Relaxed structures from a DFT study of these cases:
- the reaction Al* + 3 F* + 2 Hacac(g) → Al vacancy + AlF(acac)2(g) + 2 HF(g) at a top Al atom (originally bonded to 3 O and 3 F) on fluorinated α-Al2O3(0001), with 15.3 F per nm²
- the reaction Al(acac)* + F* + Sn(acac)2(g) → Al(acac)2* + SnF(acac)(g) at a top Al atom (originally bonded to 3 O and 3 F) on fluorinated α-Al2O3(0001), with 15.3 F per nm²
- the reaction Al* + 3 F* + 2 Sn(acac)2(g) → Al vacancy + AlF(acac)2(g) + 2 SnF(acac)(g) at a top Al atom (originally bonded to 3 O and 3 F) on fluorinated α-Al2O3(0001), with 15.3 F per nm²
- the reaction Al* + 3 F* → Al vacancy + AlF3(g) at a top Al atom (originally bonded to 3 O and 3 F) on fluorinated α-Al2O3(0001), with 15.3 F per nm²
- a top Al atom (originally bonded to 3 O and 3 F) carrying 2 acac (the surface has 2 F fewer) on fluorinated α-Al2O3(0001), with 15.3 F per nm²
- the reaction Al(acac)* + F* + Hacac(g) → Al(acac)2* + HF(g) at a top Al atom (originally bonded to 3 O and 3 F) on fluorinated α-Al2O3(0001), with 15.3 F per nm²
- the reaction Al(acac)2* + F* → Al vacancy + AlF(acac)2(g) at a top Al atom (originally bonded to 3 O and 3 F) on fluorinated α-Al2O3(0001), with 15.3 F per nm²
- a top Al atom (originally bonded to 3 O and 3 F) carrying 1 acac (the surface has 1 F fewer) on fluorinated α-Al2O3(0001), with 15.3 F per nm²

They can include metastable forms and reference structures, such as a clean host or a free molecule. Learned potentials proposed many of the starting structures, and made any amorphous part.

A slab (Al42C10F40H14O46), relaxed in r2SCAN+rVV10 with the first 28 atoms held:
152
Lattice="12.5758 0 0 -6.2879 10.891 0 0 0 25" pbc="T T F"
F 10.91 0.639 6
F 1.387 1.123 6.001
F 3.873 1.349 6.001
F 6.419 2.195 6.001
F 9.472 2.679 6
F -0.618 2.905 6
F 1.928 3.751 6
F 4.981 4.235 6
F 7.466 4.461 6
F -2.563 5.307 6
F 0.489 5.791 6
F 2.975 6.017 6
F 5.521 6.863 6
F -4.002 7.347 6
F -1.516 7.573 6
F 1.03 8.419 6.001
F 4.082 8.903 6
F 6.568 9.129 6
F -3.462 9.975 6
F -0.409 10.459 6
F 2.077 10.684 6
Al 5.391 1.038 6.824
Al 0.899 2.593 6.824
Al 8.984 4.149 6.824
Al 4.492 5.705 6.824
Al 0.001 7.261 6.824
Al -4.491 8.817 6.824
Al 3.594 10.373 6.824
Al 6.292 3.629 7.144
Al 1.795 5.186 7.148
Al -2.694 6.739 7.146
Al 0.901 9.858 7.146
Al 2.669 0.511 7.162
Al 10.798 2.057 7.168
Al 5.395 8.324 7.161
O 9.576 0.928 8.039
O 2.308 2.133 8.043
O 6.978 7.825 8.047
O 4.279 0.079 8.071
O 6.771 0.558 8.073
O -0.202 1.639 8.09
O 5.121 2.485 8.065
O 7.869 3.192 8.069
O 10.372 3.664 8.072
O 0.629 4.05 8.068
O 3.382 4.754 8.072
O 5.877 5.212 8.066
O 8.714 5.583 8.063
O -1.104 6.301 8.07
O 1.392 6.783 8.076
O 4.216 7.145 8.074
O -3.097 8.321 8.06
O -0.276 8.708 8.073
O 2.466 9.412 8.062
O 4.973 9.895 8.085
O -4.775 10.244 8.085
Al 8.092 1.562 8.876
Al 3.597 3.117 8.86
Al -0.893 4.66 8.873
Al 7.196 6.205 8.856
Al 2.699 7.796 8.867
Al -1.809 9.332 8.858
Al 12.562 0.005 9.14
Al 5.409 1.045 9.406
Al 0.901 2.582 9.414
Al 8.994 4.128 9.429
Al 4.483 5.694 9.411
Al 0.003 7.264 9.427
Al -4.523 8.813 9.397
Al 3.596 10.406 9.404
O 8.335 0.11 10.24
O 11.116 0.491 10.217
O 1.166 1 10.203
O 3.898 1.686 10.225
O 9.199 2.505 10.246
O 2.214 3.613 10.244
O -2.281 5.151 10.233
O 5.795 6.675 10.229
O 8.301 7.17 10.232
O -1.52 7.9 10.247
O 3.802 8.76 10.225
O 6.578 9.386 10.231
O -3.206 9.809 10.22
O 6.693 2.045 10.252
O -0.6 3.223 10.261
O 4.707 4.077 10.254
O 7.47 4.774 10.251
O 0.221 5.642 10.262
O 2.998 6.353 10.281
O 1.297 8.27 10.266
O -0.718 10.32 10.272
Al 2.666 0.566 10.97
Al 5.438 8.299 10.981
Al -2.694 6.73 11.131
Al 10.864 1.972 11.154
Al 6.288 3.63 11.16
Al 1.799 5.2 11.173
Al 0.873 9.875 11.159
Al 8.111 1.566 11.461
Al 3.578 3.107 11.459
Al -0.904 4.645 11.464
Al 7.182 6.234 11.456
Al 2.719 7.821 11.468
Al -1.846 9.345 11.456
F 7.067 0.426 12.329
F 9.609 1.221 12.327
F 2.53 1.909 12.264
F 5.085 2.802 12.329
F 7.594 3.021 12.33
F -1.973 3.501 12.256
F 0.61 4.382 12.336
F 3.097 4.551 12.347
F 6.162 5.082 12.322
F 8.682 5.928 12.325
F -1.408 6.112 12.318
F 6.679 7.737 12.272
F 4.283 7.757 12.33
F -2.836 8.158 12.3
F -0.344 9.089 12.347
F 2.177 9.267 12.328
F -2.568 10.728 12.323
F 1.745 6.646 12.354
F -0.476 1.549 12.499
H -4.485 8.487 14.038
Al -0.293 1.398 14.246
H 9.461 4.785 14.212
O -5.555 10.749 14.155
H 2.367 9.82 14.568
O -1.266 2.883 14.735
H 3.462 3.629 14.742
O 1.141 2.334 14.848
C -4.451 10.492 14.751
O 10.97 0.309 14.884
C -4.088 9.052 14.876
H -3.014 8.902 14.965
C 10.092 2.988 15.103
C 2.3 1.936 15.233
C 9.56 4.375 15.219
C 2.661 0.596 15.284
C 9.766 0.584 15.251
C 9.284 1.88 15.377
C 2.608 10.296 15.522
C 3.248 3.018 15.624
H 3.627 0.32 15.68
H 8.26 2.035 15.682
H 8.59 4.406 15.708
H -2.297 4.999 15.751
H -4.563 8.671 15.787
H 4.18 2.625 16.023
H 1.682 10.574 16.02
H 3.156 9.565 16.117
H 2.771 3.677 16.351

A slab (Al42C10F40H14O46), relaxed in r2SCAN+rVV10 with the first 28 atoms held:
152
Lattice="12.5758 0 0 -6.2879 10.891 0 0 0 25" pbc="T T F"
F 10.91 0.639 6
F 1.387 1.123 6.001
F 3.873 1.349 6.001
F 6.419 2.195 6.001
F 9.472 2.679 6
F -0.618 2.905 6
F 1.928 3.751 6
F 4.981 4.235 6
F 7.466 4.461 6
F -2.563 5.307 6
F 0.489 5.791 6
F 2.975 6.017 6
F 5.521 6.863 6
F -4.002 7.347 6
F -1.516 7.573 6
F 1.03 8.419 6.001
F 4.082 8.903 6
F 6.568 9.129 6
F -3.462 9.975 6
F -0.409 10.459 6
F 2.077 10.684 6
Al 5.391 1.038 6.824
Al 0.899 2.593 6.824
Al 8.984 4.149 6.824
Al 4.492 5.705 6.824
Al 0.001 7.261 6.824
Al -4.491 8.817 6.824
Al 3.594 10.373 6.824
Al 6.286 3.632 7.149
Al 1.801 5.187 7.146
Al -2.699 6.742 7.144
Al 0.899 9.852 7.144
Al 2.671 0.512 7.161
Al 10.8 2.054 7.164
Al 5.399 8.325 7.168
O 9.574 0.936 8.049
O 2.307 2.138 8.037
O 6.989 7.82 8.026
O 4.281 0.08 8.067
O 6.769 0.551 8.067
O -0.205 1.639 8.086
O 5.119 2.483 8.069
O 7.873 3.188 8.08
O 10.367 3.656 8.085
O 0.627 4.049 8.064
O 3.385 4.755 8.07
O 5.88 5.215 8.072
O 8.713 5.578 8.072
O -1.11 6.296 8.067
O 1.391 6.782 8.072
O 4.219 7.151 8.075
O -3.092 8.319 8.06
O -0.278 8.699 8.069
O 2.465 9.416 8.069
O 4.965 9.909 8.086
O -4.762 10.25 8.076
Al 8.071 1.545 8.852
Al 3.595 3.119 8.865
Al -0.892 4.663 8.853
Al 7.188 6.225 8.864
Al 2.703 7.792 8.873
Al -1.809 9.334 8.862
Al -6.278 10.889 9.133
Al 5.369 1.034 9.417
Al 0.918 2.573 9.4
Al 8.98 4.14 9.429
Al 4.502 5.72 9.427
Al 0.002 7.261 9.418
Al -4.505 8.812 9.394
Al 3.61 10.393 9.412
O 6.575 9.361 10.146
O 11.112 0.521 10.232
O 1.158 1.016 10.2
O 3.865 1.665 10.244
O 6.682 2.046 10.237
O 2.209 3.61 10.24
O 0.22 5.633 10.248
O 8.312 7.167 10.234
O -3.174 9.796 10.223
O -0.69 10.287 10.231
O 8.35 0.116 10.257
O 9.195 2.508 10.307
O -0.594 3.217 10.26
O 4.699 4.079 10.252
O 7.463 4.77 10.256
O -2.284 5.133 10.256
O 2.987 6.346 10.258
O 5.802 6.711 10.252
O -1.513 7.875 10.255
O 1.307 8.254 10.253
O 3.797 8.765 10.254
Al 2.594 0.491 11.089
Al 10.827 2.023 11.065
Al 6.267 3.645 11.149
Al 1.818 5.195 11.147
Al 5.439 8.426 11.118
Al 0.88 9.835 11.127
Al -2.7 6.736 11.153
Al 8.039 1.546 11.438
Al -0.886 4.667 11.435
Al 7.171 6.247 11.448
Al 3.571 3.077 11.455
Al 2.731 7.797 11.471
Al -1.815 9.34 11.451
F 6.972 0.4 12.267
F 2.545 1.916 12.319
F 5.088 2.804 12.327
F 7.561 3.003 12.333
F -1.854 3.445 12.302
F 0.615 4.379 12.32
F 3.093 4.539 12.335
F 6.168 5.081 12.331
F 8.678 5.922 12.327
F -1.405 6.09 12.338
F 1.713 6.63 12.331
F 4.248 7.555 12.325
F 6.721 7.719 12.317
F -2.812 8.171 12.327
F -0.302 9.028 12.317
F 2.184 9.258 12.331
F 5.3 9.835 12.345
F -4.713 10.352 12.26
F -2.311 10.797 12.302
O 9.525 1.233 12.564
O -0.368 1.401 12.982
Al -6.027 10.585 13.345
C 9.506 1.32 13.865
C -0.724 2.019 14.082
H 7.428 1.62 14.297
H 1.207 2.893 14.307
H 1.682 10.846 14.353
O 1.455 0.408 14.583
C 8.257 0.979 14.6
C 10.591 1.778 14.607
O 6.169 9.284 14.562
H 4.12 0.565 14.717
H -0.173 3.957 14.667
C 0.222 2.941 14.756
H 6.56 6.672 14.792
C 7.073 8.664 15.236
C -4 10.568 15.227
C -4.264 9.231 15.534
C 3.558 0.343 15.63
H 10.394 2.072 15.628
H 8.419 1.069 15.67
C 6.707 7.292 15.681
H 0.27 2.704 15.821
H 3.335 1.3 16.106
H -3.528 8.651 16.07
H 5.746 7.325 16.198
H 7.465 6.845 16.32
H -2.124 10.616 16.29

A slab (Al42C10F40H14O46), relaxed in r2SCAN+rVV10 with the first 28 atoms held:
152
Lattice="12.5758 0 0 -6.2879 10.891 0 0 0 25" pbc="T T F"
F 10.91 0.639 6
F 1.387 1.123 6.001
F 3.873 1.349 6.001
F 6.419 2.195 6.001
F 9.472 2.679 6
F -0.618 2.905 6
F 1.928 3.751 6
F 4.981 4.235 6
F 7.466 4.461 6
F -2.563 5.307 6
F 0.489 5.791 6
F 2.975 6.017 6
F 5.521 6.863 6
F -4.002 7.347 6
F -1.516 7.573 6
F 1.03 8.419 6.001
F 4.082 8.903 6
F 6.568 9.129 6
F -3.462 9.975 6
F -0.409 10.459 6
F 2.077 10.684 6
Al 5.391 1.038 6.824
Al 0.899 2.593 6.824
Al 8.984 4.149 6.824
Al 4.492 5.705 6.824
Al 0.001 7.261 6.824
Al -4.491 8.817 6.824
Al 3.594 10.373 6.824
Al 6.286 3.632 7.149
Al 1.802 5.187 7.147
Al -2.699 6.742 7.145
Al 0.898 9.852 7.145
Al 2.671 0.512 7.162
Al 10.8 2.054 7.164
Al 5.399 8.325 7.168
O 9.574 0.936 8.049
O 2.307 2.138 8.038
O 6.989 7.819 8.025
O 4.281 0.08 8.067
O 6.769 0.55 8.067
O -0.205 1.639 8.085
O 5.119 2.483 8.069
O 7.872 3.188 8.079
O 10.367 3.656 8.085
O 0.627 4.049 8.064
O 3.385 4.755 8.07
O 5.88 5.216 8.072
O 8.713 5.578 8.072
O -1.11 6.295 8.067
O 1.391 6.782 8.072
O 4.219 7.151 8.075
O -3.092 8.318 8.06
O -0.279 8.699 8.069
O 2.465 9.416 8.069
O 4.965 9.909 8.086
O -4.761 10.25 8.075
Al 8.07 1.546 8.853
Al 3.596 3.119 8.866
Al -0.891 4.662 8.853
Al 7.187 6.225 8.865
Al 2.703 7.793 8.874
Al -1.808 9.334 8.862
Al -6.278 10.888 9.132
Al 5.368 1.033 9.418
Al 0.919 2.572 9.399
Al 8.979 4.142 9.428
Al 4.502 5.719 9.427
Al 0.003 7.26 9.418
Al -4.504 8.811 9.394
Al 3.61 10.393 9.411
O 6.575 9.359 10.142
O 11.112 0.522 10.231
O 1.157 1.015 10.2
O 3.864 1.664 10.245
O 6.682 2.046 10.237
O 2.209 3.609 10.241
O 0.221 5.633 10.249
O 8.312 7.167 10.235
O -3.174 9.795 10.223
O -0.69 10.287 10.232
O 8.351 0.116 10.259
O 9.192 2.51 10.306
O -0.594 3.218 10.257
O 4.699 4.078 10.252
O 7.462 4.77 10.256
O -2.284 5.132 10.257
O 2.987 6.345 10.259
O 5.802 6.711 10.252
O -1.513 7.874 10.256
O 1.307 8.254 10.253
O 3.796 8.764 10.252
Al 2.591 0.488 11.092
Al 10.823 2.027 11.056
Al 6.266 3.645 11.149
Al 1.818 5.194 11.147
Al 5.439 8.424 11.115
Al 0.88 9.835 11.128
Al -2.7 6.736 11.154
Al 8.039 1.546 11.44
Al -0.884 4.667 11.436
Al 7.171 6.247 11.45
Al 3.569 3.074 11.457
Al 2.731 7.797 11.471
Al -1.815 9.339 11.45
F 6.973 0.399 12.269
F 2.543 1.914 12.32
F 5.087 2.803 12.327
F 7.56 3.006 12.331
F -1.846 3.439 12.3
F 0.616 4.376 12.322
F 3.093 4.538 12.336
F 6.166 5.081 12.331
F 8.679 5.92 12.326
F -1.405 6.089 12.339
F 1.714 6.63 12.332
F 4.249 7.553 12.324
F 6.72 7.72 12.321
F -2.813 8.17 12.328
F -0.303 9.028 12.318
F 2.185 9.257 12.331
F 5.299 9.832 12.332
F -4.72 10.347 12.258
F -2.314 10.795 12.304
O 9.525 1.241 12.568
O -0.361 1.386 13.004
Al -6.033 10.571 13.349
C 9.504 1.34 13.869
C -0.717 2.011 14.098
H 7.422 1.645 14.286
H 1.23 2.847 14.327
H 1.679 10.873 14.371
O 1.473 0.35 14.592
C 8.251 1.011 14.603
C 10.59 1.796 14.612
O 6.087 9.307 14.577
H -0.128 3.936 14.692
H 4.122 0.419 14.766
C 0.246 2.912 14.778
H 6.326 6.687 14.84
C 6.95 8.65 15.27
C -4.03 10.478 15.257
H 10.39 2.098 15.63
C -4.364 9.159 15.577
C 3.553 0.195 15.674
H 8.406 1.118 15.673
C 6.506 7.304 15.725
H 0.291 2.67 15.842
H -3.665 8.55 16.13
H 3.365 1.148 16.172
H 5.548 7.395 16.239
H -2.154 10.431 16.32
H 7.235 6.82 16.37

A slab (Al42C10F40H14O46), relaxed in r2SCAN+rVV10 with the first 28 atoms held:
152
Lattice="12.5758 0 0 -6.2879 10.891 0 0 0 25" pbc="T T F"
F 10.91 0.639 6
F 1.387 1.123 6.001
F 3.873 1.349 6.001
F 6.419 2.195 6.001
F 9.472 2.679 6
F -0.618 2.905 6
F 1.928 3.751 6
F 4.981 4.235 6
F 7.466 4.461 6
F -2.563 5.307 6
F 0.489 5.791 6
F 2.975 6.017 6
F 5.521 6.863 6
F -4.002 7.347 6
F -1.516 7.573 6
F 1.03 8.419 6.001
F 4.082 8.903 6
F 6.568 9.129 6
F -3.462 9.975 6
F -0.409 10.459 6
F 2.077 10.684 6
Al 5.391 1.038 6.824
Al 0.899 2.593 6.824
Al 8.984 4.149 6.824
Al 4.492 5.705 6.824
Al 0.001 7.261 6.824
Al -4.491 8.817 6.824
Al 3.594 10.373 6.824
Al 6.289 3.634 7.144
Al 1.8 5.187 7.146
Al -2.698 6.741 7.145
Al 0.901 9.853 7.147
Al 2.671 0.51 7.16
Al 10.8 2.055 7.162
Al 5.396 8.322 7.168
O 9.577 0.931 8.043
O 2.311 2.13 8.047
O 6.986 7.828 8.039
O 4.281 0.078 8.073
O 6.768 0.551 8.072
O -0.195 1.633 8.085
O 5.124 2.484 8.065
O 7.865 3.191 8.063
O 10.369 3.665 8.07
O 0.631 4.048 8.061
O 3.385 4.757 8.064
O 5.878 5.219 8.069
O 8.709 5.584 8.072
O -1.113 6.297 8.073
O 1.386 6.783 8.072
O 4.218 7.151 8.074
O -3.094 8.319 8.06
O -0.28 8.705 8.075
O 2.468 9.41 8.068
O 4.971 9.896 8.09
O -4.766 10.25 8.084
Al 8.08 1.556 8.862
Al 3.605 3.131 8.857
Al -0.89 4.657 8.861
Al 7.18 6.225 8.878
Al 2.701 7.788 8.873
Al -1.811 9.329 8.862
Al 6.292 10.877 9.139
Al 5.405 1.037 9.408
Al 0.916 2.569 9.398
Al 8.967 4.16 9.406
Al 4.506 5.726 9.431
Al -0.003 7.257 9.427
Al -4.52 8.799 9.402
Al 3.605 10.381 9.416
O 8.34 0.111 10.24
O 11.129 0.51 10.205
O 1.159 1.004 10.231
O 3.9 1.682 10.227
O 9.167 2.531 10.224
O -0.604 3.207 10.225
O 2.217 3.605 10.234
O 7.457 4.772 10.247
O 2.974 6.343 10.243
O 8.315 7.161 10.236
O 6.597 9.381 10.213
O -3.198 9.803 10.222
O 6.691 2.036 10.251
O 4.706 4.081 10.251
O -2.286 5.108 10.268
O 0.211 5.623 10.25
O 5.805 6.714 10.251
O -1.521 7.879 10.264
O 1.292 8.262 10.26
O 3.803 8.764 10.27
O -0.716 10.309 10.277
Al 2.674 0.562 10.971
Al 10.748 2.021 10.981
Al 1.808 5.194 11.139
Al 6.288 3.628 11.157
Al -2.701 6.704 11.159
Al 5.45 8.427 11.166
Al 0.88 9.855 11.157
Al 8.097 1.547 11.465
Al 3.584 3.106 11.457
Al -0.882 4.617 11.458
Al 7.168 6.238 11.463
Al 2.718 7.789 11.463
Al -1.849 9.329 11.462
F 7.073 0.405 12.335
F 9.653 1.232 12.264
F 2.532 1.915 12.267
F 5.089 2.793 12.323
F 7.601 3.004 12.323
F -1.73 3.308 12.323
F 0.642 4.351 12.306
F 3.103 4.558 12.333
F 6.16 5.061 12.324
F 8.681 5.892 12.315
F -1.406 6.051 12.343
F 1.697 6.622 12.321
F 4.232 7.483 12.297
F 6.718 7.699 12.325
F -2.828 8.139 12.324
F 2.176 9.237 12.328
F -2.574 10.719 12.33
F -0.345 9.081 12.356
F 5.273 9.722 12.513
H 4.588 5.641 14.265
Al 5.461 9.874 14.259
O 12.071 0.797 14.368
H -0.515 3.265 14.47
H 1.253 3.447 14.635
H -2.899 8.865 14.564
O -5.343 9.548 14.593
C 0.529 1.434 14.779
O 5.217 8.157 14.841
H 0.671 9.658 14.751
O 3.759 10.305 14.796
H 7.775 0.338 14.948
C 0.373 2.905 14.98
C -4.39 10.327 14.951
C 1.742 0.812 15.073
C 4.131 7.523 15.093
C 2.775 9.537 15.083
C 4.268 6.045 15.229
C 2.899 8.155 15.223
C -3.094 9.662 15.279
C 1.451 10.198 15.29
H -2.268 10.37 15.299
H 2.584 1.419 15.374
H 2.017 7.566 15.432
H 3.336 5.57 15.528
H 5.057 5.817 15.948
H 0.26 3.096 16.052
H -3.185 9.195 16.264
H 1.194 10.178 16.353

A molecule (AlC10FH14O4), relaxed in r2SCAN+rVV10:
30
AlC10FH14O4
Al 0.264 0.34 -0.706
F 0.797 1.027 -2.132
O -1.263 -0.426 -1.499
C -2.477 -0.081 -1.407
C -3.436 -0.782 -2.317
C -2.933 0.894 -0.504
C -2.066 1.535 0.371
C -2.569 2.532 1.364
O -0.799 1.325 0.404
H -3.144 -0.587 -3.351
H -3.352 -1.859 -2.162
H -4.465 -0.466 -2.164
H -3.985 1.132 -0.47
H -3.645 2.673 1.302
H -2.298 2.203 2.369
H -2.063 3.485 1.198
O 1.711 1.004 0.302
C 2.718 0.391 0.762
C 3.794 1.242 1.361
C 2.845 -1.008 0.737
C 1.846 -1.818 0.217
C 1.966 -3.307 0.246
O 0.763 -1.37 -0.31
H 4.615 0.655 1.766
H 3.361 1.863 2.147
H 4.171 1.921 0.594
H 3.728 -1.465 1.158
H 1.902 -3.689 -0.775
H 1.117 -3.724 0.792
H 2.894 -3.64 0.704
